Relaxed point defects in HfPb2O6 (P42/mnm)

Each is one defect in a periodic cell, named by the atoms that it adds and removes. Nearby atoms may have rearranged, and its site needn't be the most stable one. Unless it was free, the lattice is the bulk crystal's, which may come from another functional.

O in place of one Pb atom (Hf8O49Pb15, charge +1, atomic moments summing to 2.5 μB), loosely relaxed in r2SCAN:
72
Lattice="9.8572 0 0 0 9.8572 0 0 0 10.0462" pbc="T T T"
O 1.492 1.456 0.028
O 6.331 1.51 0.003
O 3.426 3.485 0.008
O 1.468 6.423 0.003
O 8.345 8.405 0.036
Hf 9.774 0.098 0.079
O 0.901 8.679 1.372
O 8.896 1.007 1.506
O 3.951 0.908 1.606
O 0.904 3.983 1.611
O 5.899 4.005 1.574
O 8.925 5.925 1.608
Pb 7.33 7.348 1.595
O 5.885 8.931 1.614
Pb 7.423 2.443 1.668
Pb 2.459 2.481 1.675
O 4.079 5.858 1.656
Pb 2.566 7.344 1.657
Pb 4.932 0.024 3.345
Pb 5.024 4.84 3.346
O 1.6 1.345 3.435
O 6.414 1.574 3.427
O 3.397 3.397 3.412
O 8.279 3.466 3.412
Pb 9.828 4.934 3.351
O 1.559 6.4 3.388
O 6.56 6.554 3.397
O 3.37 8.355 3.412
O 8.684 8.347 3.653
O 0.021 8.95 3.765
O 0.679 8.608 4.912
O 3.888 0.993 4.984
Hf 7.467 2.416 5.028
O 0.961 3.894 4.999
O 4.002 5.924 4.972
O 8.84 5.92 5.037
Hf 2.545 7.278 4.977
O 5.933 8.854 4.994
O 8.898 1.089 5.12
Hf 2.467 2.5 5.07
O 5.956 3.978 5.051
Hf 7.33 7.325 5.145
O 1.566 1.516 6.646
O 6.399 1.564 6.627
O 3.385 3.418 6.644
O 1.54 6.438 6.589
O 3.331 8.381 6.555
O 8.287 8.351 6.645
Pb 4.915 0.017 6.668
Pb 9.744 0.13 6.71
O 8.272 3.467 6.675
Pb 4.912 4.909 6.705
Pb 9.844 4.929 6.697
O 6.423 6.442 6.684
Pb 2.403 7.465 8.349
O 3.973 0.937 8.429
Pb 2.443 2.448 8.408
Pb 7.342 2.491 8.399
O 0.933 3.998 8.446
O 5.813 3.984 8.443
O 3.944 5.899 8.413
O 8.944 5.921 8.441
Pb 7.413 7.443 8.389
O 5.848 8.931 8.417
O 0.849 8.972 8.36
O 8.86 0.988 8.48
Hf 4.92 0.022 10.028
O 8.332 3.539 10.034
Hf 4.891 4.94 10.005
Hf 9.826 4.93 10.041
O 6.371 6.399 9.983
O 3.485 8.363 10.019

Hf in place of one O atom (Hf9O47Pb16, charge +2), loosely relaxed in r2SCAN:
72
Lattice="9.8572 0 0 0 9.8572 0 0 0 10.0462" pbc="T T T"
O 8.313 3.439 0.004
O 1.604 6.125 0.029
O 8.204 8.633 0.018
O 3.403 3.501 0.068
O 8.847 6.079 1.344
O 0.928 8.668 1.268
O 4.182 0.945 1.538
Pb 7.172 2.378 1.564
O 5.859 4.007 1.582
Pb 2.546 7.319 1.597
Pb 7.29 7.469 1.606
O 5.759 8.851 1.649
O 9.089 1.254 1.722
Pb 2.564 2.392 1.743
O 4.113 5.92 1.675
O 0.475 4.02 1.911
Pb 9.52 5.541 3.231
Hf 9.821 2.457 3.305
Pb 0.47 9.393 3.344
Pb 4.857 9.856 3.331
O 6.426 1.52 3.399
Pb 5.065 4.962 3.398
O 6.65 6.369 3.422
O 1.482 6.588 3.406
O 8.519 8.106 3.394
O 3.217 8.439 3.414
O 8.189 3.531 3.461
O 3.631 3.457 3.573
O 0.989 3.542 4.716
O 9.005 1.346 4.862
O 5.888 8.855 4.94
O 3.902 0.984 5.019
O 4.064 6.004 5.026
Hf 7.223 2.431 5.082
O 5.905 3.944 5.146
O 8.892 5.943 5.145
Hf 2.516 7.326 5.093
Hf 7.416 7.523 5.057
Hf 2.802 2.681 5.214
O 0.968 8.606 5.378
O 6.437 1.44 6.634
O 1.659 1.564 6.604
O 8.276 3.424 6.611
O 1.655 6.152 6.595
O 6.575 6.51 6.64
O 8.275 8.526 6.597
Pb 0.048 0.131 6.666
Pb 0.023 4.794 6.677
O 3.407 8.255 6.684
Pb 4.902 9.77 6.691
O 3.464 3.558 6.798
Pb 5.017 5.09 6.76
O 4.021 0.928 8.42
O 8.977 1.016 8.36
Pb 7.387 2.468 8.359
O 0.852 3.872 8.42
O 3.988 5.916 8.447
O 9.013 5.904 8.441
Pb 2.324 7.324 8.389
Pb 7.512 7.449 8.39
O 0.826 8.849 8.434
O 5.867 8.854 8.371
Pb 2.481 2.43 8.453
O 5.859 3.981 8.466
O 6.448 1.331 9.942
Hf 0 0.045 10.036
O 1.467 1.427 9.979
Hf 9.827 4.835 10.028
Hf 4.904 4.966 10.03
O 6.38 6.434 9.979
O 3.454 8.33 9.975
Hf 4.912 9.755 9.965

Hf in place of one O atom (Hf9O47Pb16, charge +4), loosely relaxed in r2SCAN:
72
Lattice="9.8572 0 0 0 9.8572 0 0 0 10.0462" pbc="T T T"
Hf 0.031 0.065 0.036
O 1.577 6.122 0.025
O 6.466 6.479 0.015
O 8.278 8.634 0.028
O 1.5 1.574 0.134
O 8.315 3.418 0.053
O 0.936 8.667 1.318
O 8.864 5.924 1.437
Pb 2.737 2.689 1.528
O 3.985 0.959 1.573
Pb 7.156 2.349 1.562
O 5.757 3.937 1.579
O 4.071 5.844 1.647
Pb 2.548 7.298 1.597
Pb 7.391 7.545 1.665
O 5.783 8.931 1.651
O 9.076 1.222 1.777
O 0.734 3.783 1.89
Pb 4.821 0 3.343
Pb 5.062 4.972 3.35
Pb 9.608 5.511 3.297
O 6.397 1.522 3.384
Hf 9.752 2.461 3.352
O 3.415 3.337 3.383
O 6.625 6.437 3.426
O 1.561 6.503 3.404
O 8.622 8.121 3.402
O 3.198 8.425 3.429
Pb 0.601 9.462 3.352
O 8.172 3.56 3.454
O 0.947 3.578 4.738
O 8.964 1.308 4.867
O 5.907 8.886 4.949
O 3.923 1.017 5.036
O 3.994 5.896 4.977
Hf 7.162 2.39 5.095
O 5.706 3.813 5.056
Hf 2.51 7.3 5.116
Hf 7.427 7.538 5.05
Hf 2.79 2.678 5.221
O 8.878 5.943 5.165
O 0.934 8.587 5.34
O 1.632 1.562 6.533
O 8.215 3.437 6.573
O 1.624 6.171 6.63
O 6.561 6.517 6.613
O 8.269 8.517 6.645
Pb 0.027 0.099 6.674
O 6.433 1.431 6.679
Pb 9.853 4.784 6.679
Pb 5.017 5.074 6.73
O 3.417 8.242 6.663
Pb 4.904 9.758 6.706
O 3.435 3.573 6.801
O 3.94 0.892 8.428
O 9.055 1.059 8.398
Pb 2.425 2.385 8.392
Pb 7.416 2.476 8.369
O 0.809 3.808 8.404
O 5.941 4.046 8.434
O 4.064 5.989 8.427
Pb 2.343 7.326 8.398
Pb 7.5 7.451 8.399
O 5.845 8.855 8.417
O 8.991 5.872 8.467
O 0.925 8.954 8.472
O 6.38 1.37 9.928
O 3.461 3.602 9.889
Hf 9.824 4.823 10.011
Hf 5.012 5.051 9.974
O 3.467 8.3 10.003
Hf 4.888 9.761 9.987

Hf in place of one O atom (Hf9O47Pb16, charge +6), loosely relaxed in r2SCAN:
72
Lattice="9.8572 0 0 0 9.8572 0 0 0 10.0462" pbc="T T T"
Hf 0.069 0.07 0.002
O 1.523 1.561 0.114
O 8.406 3.303 0.107
O 1.495 6.249 0.08
O 8.377 8.557 0.128
O 8.765 5.862 1.442
Pb 2.788 2.68 1.492
O 4.034 0.971 1.576
Pb 7.136 2.375 1.573
O 5.703 3.919 1.584
O 4.033 5.823 1.627
Pb 2.57 7.359 1.629
Pb 7.218 7.415 1.608
O 1.049 8.906 1.562
O 5.808 8.957 1.639
O 0.8 3.819 1.839
O 9.277 1.125 1.925
Pb 4.854 0.009 3.348
Hf 9.846 2.637 3.301
Pb 9.526 5.658 3.321
Pb 0.044 9.367 3.335
O 6.5 1.481 3.374
O 3.362 3.303 3.388
O 8.204 3.58 3.431
Pb 4.963 4.938 3.353
O 6.499 6.417 3.434
O 1.48 6.617 3.421
O 8.46 7.919 3.407
O 3.402 8.301 3.415
O 9.138 1.186 4.698
O 0.954 3.612 4.78
O 3.942 1.031 5.023
O 3.951 5.853 5.018
O 5.891 8.894 4.986
Hf 7.195 2.414 5.086
O 5.759 3.808 5.05
Hf 2.571 7.355 5.076
Hf 7.25 7.429 5.122
O 1.133 8.952 5.053
Hf 2.777 2.661 5.244
O 8.74 5.864 5.193
O 8.371 8.455 6.55
O 6.488 1.415 6.644
O 1.625 1.564 6.563
O 8.337 3.315 6.552
O 1.503 6.349 6.57
Pb 0.068 0.087 6.661
Pb 0.002 4.82 6.688
O 6.5 6.503 6.713
O 3.373 8.296 6.672
Pb 4.897 9.796 6.72
O 3.437 3.56 6.806
Pb 5.01 5.015 6.756
O 3.98 0.939 8.438
O 9.055 1.009 8.4
Pb 2.411 2.391 8.392
Pb 7.441 2.448 8.369
O 0.841 3.873 8.41
O 4.01 5.944 8.418
Pb 2.354 7.311 8.395
Pb 7.579 7.507 8.408
O 5.907 8.883 8.413
O 5.953 3.995 8.454
O 8.957 5.847 8.479
O 0.933 8.936 8.478
O 3.415 3.632 9.857
O 6.464 1.319 9.952
Hf 9.851 4.836 10.034
Hf 4.979 5.029 9.961
O 6.412 6.469 9.964
O 3.449 8.33 9.998
Hf 4.901 9.766 9.973

Hf in place of one O atom (Hf9O47Pb16, charge +3, atomic moments summing to 0.9 μB), loosely relaxed in r2SCAN:
72
Lattice="9.8572 0 0 0 9.8572 0 0 0 10.0462" pbc="T T T"
Hf 0.005 0.046 0.003
O 1.446 1.52 0.031
O 8.32 3.422 0.023
O 1.591 6.124 0.029
O 8.233 8.633 0.023
O 0.933 8.671 1.29
O 8.843 6.016 1.364
O 4.097 0.936 1.554
Pb 7.169 2.359 1.563
O 5.828 3.978 1.583
Pb 2.55 7.309 1.598
Pb 7.322 7.497 1.627
O 5.77 8.883 1.65
Pb 2.632 2.53 1.658
O 4.114 5.901 1.662
O 9.083 1.241 1.764
O 0.559 3.947 1.917
Pb 9.547 5.552 3.244
Hf 9.789 2.479 3.337
Pb 0.516 9.433 3.336
Pb 4.84 9.851 3.339
O 6.411 1.514 3.392
Pb 5.061 4.962 3.373
O 6.651 6.388 3.424
O 1.518 6.55 3.404
O 8.573 8.105 3.39
O 3.215 8.428 3.419
O 3.532 3.419 3.488
O 8.175 3.548 3.476
O 0.979 3.545 4.744
O 8.989 1.319 4.861
O 5.899 8.863 4.943
O 3.922 1.002 5.031
O 4.038 5.96 5.002
Hf 7.191 2.406 5.087
O 5.792 3.865 5.107
O 8.893 5.945 5.15
Hf 2.514 7.316 5.099
Hf 7.423 7.529 5.053
Hf 2.801 2.674 5.233
O 0.964 8.62 5.347
O 1.658 1.556 6.586
O 8.247 3.427 6.588
O 1.634 6.174 6.608
O 6.573 6.509 6.622
O 8.282 8.515 6.617
Pb 0.039 0.119 6.666
O 6.44 1.426 6.658
Pb 0.014 4.785 6.667
Pb 5.018 5.087 6.747
O 3.41 8.248 6.675
Pb 4.903 9.761 6.7
O 3.449 3.572 6.808
O 3.985 0.913 8.43
O 9.013 1.036 8.373
Pb 2.462 2.415 8.434
Pb 7.399 2.471 8.363
O 0.84 3.851 8.405
O 5.896 4.008 8.448
O 4.019 5.942 8.44
O 9.004 5.886 8.447
Pb 2.334 7.321 8.393
Pb 7.511 7.446 8.39
O 5.858 8.847 8.389
O 0.875 8.901 8.455
O 6.421 1.342 9.936
O 3.433 3.541 10.031
Hf 9.826 4.826 10.013
Hf 4.955 4.998 10.005
O 6.416 6.452 10.004
O 3.456 8.318 9.985
Hf 4.904 9.753 9.973

Hf in place of one O atom (Hf9O47Pb16, charge +5, atomic moments summing to 0.8 μB), loosely relaxed in r2SCAN:
72
Lattice="9.8572 0 0 0 9.8572 0 0 0 10.0462" pbc="T T T"
O 1.484 1.566 0.093
O 8.392 3.34 0.07
O 1.514 6.227 0.075
O 8.348 8.562 0.107
O 8.765 5.879 1.418
Pb 2.722 2.618 1.538
O 1.041 8.86 1.469
O 4.041 0.955 1.572
Pb 7.162 2.372 1.572
O 5.748 3.937 1.581
O 4.06 5.848 1.635
Pb 2.583 7.36 1.617
Pb 7.227 7.417 1.61
O 5.808 8.944 1.639
O 9.205 1.165 1.883
O 0.748 3.844 1.871
Pb 4.861 0.008 3.349
Hf 9.827 2.6 3.331
Pb 9.546 5.644 3.293
Pb 0.132 9.386 3.322
O 6.467 1.494 3.382
O 3.398 3.317 3.4
Pb 4.98 4.933 3.355
O 6.52 6.412 3.436
O 1.507 6.605 3.412
O 8.498 7.939 3.392
O 3.379 8.33 3.416
O 8.196 3.578 3.451
O 9.073 1.223 4.751
O 0.969 3.588 4.782
O 3.94 1.016 5.032
O 3.97 5.877 5.018
O 5.904 8.887 4.979
Hf 7.189 2.41 5.09
O 5.755 3.815 5.064
Hf 2.569 7.355 5.079
Hf 7.289 7.44 5.107
O 1.115 8.901 5.131
Hf 2.786 2.65 5.245
O 8.788 5.892 5.178
O 1.634 1.564 6.576
O 8.306 3.352 6.561
O 1.524 6.33 6.575
O 8.355 8.46 6.566
Pb 0.053 0.101 6.662
O 6.474 1.419 6.652
Pb 0.008 4.813 6.675
O 6.513 6.504 6.691
O 3.393 8.28 6.681
Pb 4.905 9.784 6.719
O 3.444 3.557 6.803
Pb 5.007 5.032 6.754
O 3.984 0.935 8.44
O 9.037 1.017 8.389
Pb 2.43 2.403 8.403
Pb 7.428 2.461 8.366
O 0.854 3.881 8.401
O 3.993 5.923 8.427
Pb 2.349 7.311 8.396
Pb 7.567 7.492 8.403
O 5.909 8.882 8.41
O 5.929 3.997 8.45
O 8.969 5.857 8.471
O 0.919 8.929 8.475
O 6.452 1.334 9.948
O 3.416 3.598 9.924
Hf 0.044 0.06 10.038
Hf 9.848 4.836 10.023
Hf 4.968 5.012 9.976
O 6.403 6.464 9.964
O 3.469 8.323 9.983
Hf 4.909 9.769 9.973

Pb in place of one O atom (Hf8O47Pb17, charge +2), loosely relaxed in r2SCAN:
72
Lattice="9.8572 0 0 0 9.8572 0 0 0 10.0462" pbc="T T T"
Hf 0.032 0.015 0.032
O 8.512 8.322 0.047
O 3.46 8.377 0.043
O 1.598 1.444 0.117
O 8.74 1.119 1.178
Pb 2.7 2.7 1.513
Pb 7.311 2.625 1.582
O 0.934 3.914 1.586
O 5.7 3.979 1.632
O 3.957 5.849 1.587
O 8.958 5.794 1.626
Pb 2.396 7.297 1.611
Pb 7.417 7.29 1.65
O 5.911 8.876 1.56
O 4.02 0.926 1.71
O 1.03 8.969 1.651
Pb 1.964 0.31 3.362
Pb 8.942 0.367 3.352
O 6.716 1.397 3.396
O 3.313 3.433 3.384
O 8.291 3.386 3.428
Pb 0.033 4.852 3.351
Pb 4.877 5.019 3.361
O 1.58 6.381 3.405
O 6.444 6.398 3.436
O 8.188 8.214 3.388
O 3.353 8.41 3.416
Pb 5.175 9.763 3.356
O 3.97 1.019 4.912
O 1.046 3.841 5.025
O 5.666 3.83 4.996
O 8.926 5.875 4.996
O 1.068 8.879 5.006
Hf 7.313 2.584 5.136
O 3.883 5.884 5.058
Hf 2.391 7.296 5.082
Hf 7.468 7.32 5.052
O 5.982 8.835 5.076
Hf 2.759 2.726 5.226
O 8.689 1.187 5.473
O 1.688 1.524 6.501
O 3.425 8.302 6.592
O 8.425 8.288 6.602
Pb 0.068 0.015 6.668
O 6.245 1.652 6.673
O 8.143 3.615 6.669
Pb 9.851 4.89 6.697
Pb 5.013 5.01 6.735
O 1.506 6.426 6.669
O 6.503 6.478 6.661
Pb 4.913 9.836 6.689
O 3.443 3.538 6.833
O 3.905 0.838 8.427
O 9.01 0.983 8.422
Pb 2.385 2.351 8.383
Pb 7.385 2.409 8.384
O 0.853 3.858 8.427
O 5.9 4.035 8.437
O 8.984 5.914 8.418
O 4.04 5.989 8.438
Pb 2.482 7.448 8.381
Pb 7.491 7.464 8.387
O 1.005 9.007 8.407
O 5.937 8.966 8.455
O 3.483 3.54 9.857
O 6.222 1.586 10.03
O 8.247 3.615 9.979
Hf 9.83 4.918 10.003
Hf 4.977 4.997 9.968
O 1.463 6.363 9.979
O 6.454 6.41 10.018
Hf 4.92 9.843 10.035

Pb in place of one O atom (Hf8O47Pb17, charge +4), loosely relaxed in r2SCAN:
72
Lattice="9.8572 0 0 0 9.8572 0 0 0 10.0462" pbc="T T T"
O 1.448 1.518 0.12
O 6.39 1.561 0.057
O 3.626 8.339 0.089
O 8.425 8.365 0.094
Hf 9.856 9.849 0.058
Pb 2.636 2.672 1.529
O 3.938 0.924 1.592
Pb 7.45 2.734 1.574
O 1.002 4.007 1.614
O 5.832 4.088 1.606
O 8.911 5.714 1.581
O 3.915 5.779 1.61
Pb 7.378 7.177 1.63
Pb 2.432 7.316 1.618
O 0.992 8.914 1.602
O 8.875 1.008 1.664
O 6.154 9.094 1.781
Pb 4.822 0.056 3.347
Pb 7.968 0.063 3.333
Pb 1.43 0.282 3.377
O 6.485 1.605 3.397
O 3.395 3.27 3.413
O 8.349 3.454 3.39
Pb 0.061 4.943 3.352
Pb 4.874 4.945 3.357
O 1.569 6.443 3.423
O 6.367 6.472 3.419
O 8.519 7.977 3.384
O 3.207 8.492 3.409
O 6.18 9.005 4.827
O 8.871 1.094 4.946
O 3.863 0.983 5.015
O 1.059 3.916 5.009
O 5.903 4.011 5.028
O 3.852 5.833 5.03
Hf 7.454 2.727 5.101
O 8.818 5.757 5.052
Hf 7.405 7.191 5.07
Hf 2.427 7.333 5.091
O 0.997 8.83 5.061
Hf 2.641 2.67 5.237
Pb 9.836 0.009 6.647
O 1.537 1.548 6.558
O 6.457 1.588 6.561
O 3.549 8.305 6.572
O 8.356 8.303 6.558
O 8.403 3.419 6.699
Pb 0.084 4.922 6.73
Pb 4.946 5.011 6.739
O 1.521 6.509 6.689
O 6.408 6.545 6.683
Pb 5.03 9.854 6.658
O 3.506 3.418 6.78
O 8.915 0.887 8.422
Pb 2.415 2.301 8.4
Pb 7.381 2.421 8.373
O 1.01 3.942 8.428
O 5.943 4.053 8.43
O 3.97 5.938 8.432
O 8.95 5.889 8.431
Pb 2.535 7.531 8.399
Pb 7.502 7.469 8.389
O 6.001 9.021 8.426
O 4.007 0.854 8.451
O 1.013 9.04 8.451
O 3.548 3.44 9.889
O 8.465 3.463 9.939
Hf 5.024 0.008 10.042
Hf 0.074 4.935 9.982
Hf 4.929 4.982 9.967
O 1.471 6.446 9.976
O 6.346 6.488 9.983

Pb in place of one O atom (Hf8O47Pb17, charge +6), loosely relaxed in r2SCAN:
72
Lattice="9.8572 0 0 0 9.8572 0 0 0 10.0462" pbc="T T T"
O 1.622 1.485 0.142
O 6.25 1.502 0.081
O 3.318 8.432 0.113
O 8.541 8.42 0.12
O 8.968 1.178 1.522
Pb 2.688 2.858 1.479
O 5.901 8.842 1.508
Pb 7.333 2.616 1.617
O 0.921 4.007 1.594
O 5.739 3.989 1.628
O 3.901 5.712 1.574
O 8.913 5.797 1.626
Pb 2.379 7.18 1.605
Pb 7.398 7.257 1.623
O 3.855 0.876 1.873
O 0.954 9.161 1.894
Pb 2.35 0.105 3.297
Pb 9.048 0.186 3.329
Pb 5.353 9.652 3.342
O 6.827 1.302 3.417
O 3.284 3.403 3.382
O 8.232 3.451 3.418
Pb 9.834 4.882 3.359
Pb 4.915 4.991 3.35
O 1.479 6.458 3.394
O 6.407 6.48 3.446
O 3.499 8.219 3.394
O 8.119 8.265 3.409
O 3.748 0.98 4.737
O 1.025 9.06 4.752
O 1.024 3.927 5.03
O 5.743 3.874 5.004
O 8.857 5.85 5.031
O 9.012 1.255 5.088
Hf 7.329 2.61 5.094
O 3.806 5.785 5.054
Hf 2.402 7.216 5.077
Hf 7.419 7.267 5.111
O 5.918 8.795 5.137
Hf 2.677 2.812 5.236
O 1.654 1.563 6.52
O 3.321 8.351 6.547
O 6.359 1.497 6.576
O 8.434 8.389 6.559
Pb 0.08 0.077 6.655
O 8.256 3.411 6.674
Pb 9.816 4.89 6.729
O 1.422 6.496 6.654
O 6.487 6.509 6.715
Pb 4.865 9.815 6.704
O 3.502 3.504 6.824
Pb 4.996 5.032 6.755
O 3.921 0.851 8.408
Pb 2.391 2.376 8.384
Pb 7.3 2.374 8.394
O 0.904 3.93 8.445
O 5.923 4.026 8.414
O 8.909 5.916 8.418
Pb 2.439 7.457 8.38
Pb 7.53 7.555 8.409
O 1.01 9.07 8.4
O 8.961 0.982 8.459
O 4.007 6.003 8.457
O 5.875 8.94 8.488
O 3.594 3.468 9.816
Hf 0.067 0.087 10.035
O 8.292 3.492 9.982
Hf 9.771 4.907 9.992
Hf 5.012 5.007 9.952
O 6.464 6.431 9.982
O 1.346 6.453 9.978
Hf 4.871 9.815 10.028

Pb in place of one O atom (Hf8O47Pb17, charge -2), loosely relaxed in r2SCAN:
72
Lattice="9.8572 0 0 0 9.8572 0 0 0 10.0462" pbc="T T T"
Hf 0.026 0.041 0.001
O 1.461 1.478 0.045
O 8.294 3.433 0.018
Hf 9.794 4.887 0.014
O 8.825 6.174 1.173
O 0.982 8.624 1.166
O 3.963 0.825 1.554
O 8.949 1.003 1.606
Pb 7.246 2.312 1.595
Pb 2.838 2.827 1.559
O 5.844 3.939 1.564
O 0.635 4.024 1.647
O 4.012 5.709 1.64
Pb 2.541 7.25 1.605
Pb 7.331 7.544 1.591
O 5.822 8.955 1.632
Pb 0.326 2.326 3.208
Pb 9.405 5.438 3.306
Pb 0.422 9.205 3.346
Pb 4.777 0.027 3.355
O 6.29 1.526 3.415
O 8.209 3.216 3.372
Pb 5.118 4.911 3.392
O 6.542 6.448 3.403
O 1.472 6.719 3.398
O 8.355 8.174 3.411
O 3.352 8.324 3.412
O 3.728 3.38 3.758
O 8.879 1.038 4.997
O 1.051 3.898 5.038
O 4.011 5.898 4.99
O 5.871 8.944 4.973
O 3.736 0.931 5.059
Hf 7.31 2.331 5.062
O 6.118 4.028 5.106
Hf 2.507 7.275 5.105
Hf 7.373 7.524 5.095
Hf 2.696 2.705 5.271
O 8.782 6.176 5.477
O 1.01 8.575 5.455
O 1.546 1.57 6.611
O 8.342 3.308 6.586
Pb 9.835 0.08 6.675
O 6.328 1.525 6.662
Pb 9.852 4.861 6.686
Pb 5.02 5.033 6.708
O 1.732 6.18 6.675
O 6.331 6.662 6.655
O 3.47 8.217 6.66
O 8.133 8.618 6.657
Pb 4.877 9.792 6.7
O 3.566 3.449 6.81
O 3.861 0.821 8.421
O 8.991 1.032 8.403
Pb 2.351 2.375 8.429
Pb 7.415 2.475 8.358
O 0.821 3.899 8.423
O 6.08 4.148 8.392
O 4.063 5.945 8.411
O 8.941 5.92 8.399
Pb 2.382 7.345 8.381
Pb 7.452 7.451 8.374
O 0.887 8.894 8.399
O 5.847 8.919 8.417
O 3.673 3.475 9.679
O 6.301 1.451 9.938
Hf 4.997 4.99 9.951
O 1.642 6.121 10.004
O 6.328 6.521 10.008
O 3.53 8.236 10.01
O 8.211 8.659 9.985
Hf 4.853 9.797 10.001

Pb in place of one O atom (Hf8O47Pb17, charge -4), loosely relaxed in r2SCAN:
72
Lattice="9.8572 0 0 0 9.8572 0 0 0 10.0462" pbc="T T T"
Hf 0.094 0.044 0.01
O 1.539 1.478 0.035
Hf 9.745 4.867 -0.001
O 8.82 6.2 1.149
O 0.969 8.536 1.164
Pb 2.87 2.899 1.542
O 3.98 0.869 1.564
Pb 7.119 2.05 1.625
O 0.633 4.039 1.643
O 5.836 4.045 1.572
O 3.978 5.698 1.64
Pb 2.5 7.17 1.59
Pb 7.356 7.604 1.599
O 5.862 9.056 1.624
O 9.249 0.899 1.671
Pb 0.335 2.331 3.177
Pb 9.351 5.425 3.297
Pb 0.495 9.21 3.323
Pb 4.72 0.016 3.378
Pb 5.15 4.913 3.384
O 6.554 6.497 3.396
O 1.477 6.654 3.421
O 8.374 8.233 3.418
O 3.329 8.298 3.389
O 8.278 3.219 3.489
O 6.113 1.497 3.797
O 3.724 3.389 3.772
O 8.9 1.01 4.998
O 1.062 3.95 5.047
O 4.027 5.903 4.971
O 5.789 8.843 4.979
O 3.594 0.867 5.063
Hf 7.34 2.363 5.065
O 6.157 4.097 5.117
Hf 2.496 7.261 5.106
Hf 7.381 7.547 5.094
Hf 2.665 2.699 5.246
O 8.806 6.207 5.473
O 1.008 8.542 5.491
O 1.484 1.633 6.613
O 8.369 3.311 6.634
O 3.501 8.191 6.639
Pb 9.841 0.079 6.68
O 6.34 1.524 6.679
Pb 0.003 4.876 6.688
Pb 5.01 5.056 6.708
O 1.767 6.154 6.682
O 6.367 6.656 6.65
O 8.106 8.649 6.667
Pb 4.881 9.814 6.684
O 3.589 3.421 6.777
O 3.713 0.706 8.358
O 9.039 1.019 8.431
Pb 2.367 2.396 8.406
Pb 7.426 2.477 8.365
O 0.837 3.912 8.424
O 6.123 4.231 8.36
O 4.085 5.968 8.425
O 8.949 5.96 8.386
Pb 2.422 7.351 8.381
Pb 7.438 7.469 8.381
O 5.779 8.847 8.413
O 0.917 8.867 8.384
O 6.081 1.482 9.623
O 3.721 3.483 9.63
O 8.305 3.445 10.007
Hf 5.083 4.963 9.956
O 1.63 6.089 9.962
O 6.326 6.57 10.039
O 3.509 8.24 10.045
O 8.209 8.717 9.98
Hf 4.815 9.831 9.96

Pb in place of one O atom (Hf8O47Pb17, charge +3, atomic moments summing to 0.9 μB), loosely relaxed in r2SCAN:
72
Lattice="9.8572 0 0 0 9.8572 0 0 0 10.0462" pbc="T T T"
Hf 0.057 0.002 0.032
O 6.288 1.546 0.03
O 3.441 8.4 0.049
O 1.602 1.441 0.111
O 8.481 8.368 0.075
O 8.864 1.16 1.342
Pb 2.689 2.71 1.516
Pb 7.328 2.66 1.593
O 0.942 3.936 1.591
O 5.698 3.988 1.633
O 8.939 5.78 1.617
O 3.95 5.852 1.577
Pb 2.388 7.3 1.612
Pb 7.386 7.257 1.638
O 5.92 8.884 1.581
O 3.982 0.921 1.718
O 0.994 8.971 1.681
Pb 8.812 0.276 3.34
Pb 1.908 0.316 3.374
O 6.737 1.371 3.401
O 3.318 3.413 3.391
O 8.278 3.421 3.414
Pb 0.033 4.876 3.353
Pb 4.854 5.02 3.356
O 1.574 6.394 3.405
O 6.423 6.413 3.435
O 8.258 8.13 3.385
O 3.313 8.439 3.415
Pb 5.132 9.776 3.355
O 3.954 1.02 4.91
O 1.045 3.866 5.025
O 5.715 3.867 4.994
O 8.892 5.849 5.017
O 5.983 8.83 5.047
O 1.006 8.872 4.982
Hf 7.328 2.634 5.116
O 3.873 5.892 5.057
Hf 2.376 7.305 5.084
Hf 7.432 7.284 5.07
Hf 2.72 2.718 5.224
O 8.88 1.25 5.275
O 1.676 1.513 6.522
O 6.372 1.561 6.618
O 3.401 8.33 6.586
O 8.391 8.333 6.583
Pb 0.06 0.018 6.669
O 8.206 3.534 6.677
Pb 0.003 4.892 6.707
Pb 4.986 5.02 6.736
O 1.495 6.448 6.674
O 6.501 6.469 6.682
Pb 4.926 9.832 6.679
O 3.456 3.519 6.812
O 3.966 0.877 8.422
O 8.987 0.969 8.437
Pb 2.4 2.348 8.382
Pb 7.365 2.402 8.387
O 0.884 3.877 8.431
O 5.888 4.01 8.425
O 8.97 5.916 8.419
O 4.03 5.987 8.441
Pb 2.482 7.452 8.382
Pb 7.5 7.485 8.392
O 0.999 9.01 8.417
O 5.919 8.952 8.458
O 3.496 3.524 9.858
O 8.276 3.58 9.973
Hf 9.839 4.919 9.999
Hf 4.971 4.993 9.964
O 1.438 6.396 9.98
O 6.454 6.4 9.995
Hf 4.923 9.84 10.043
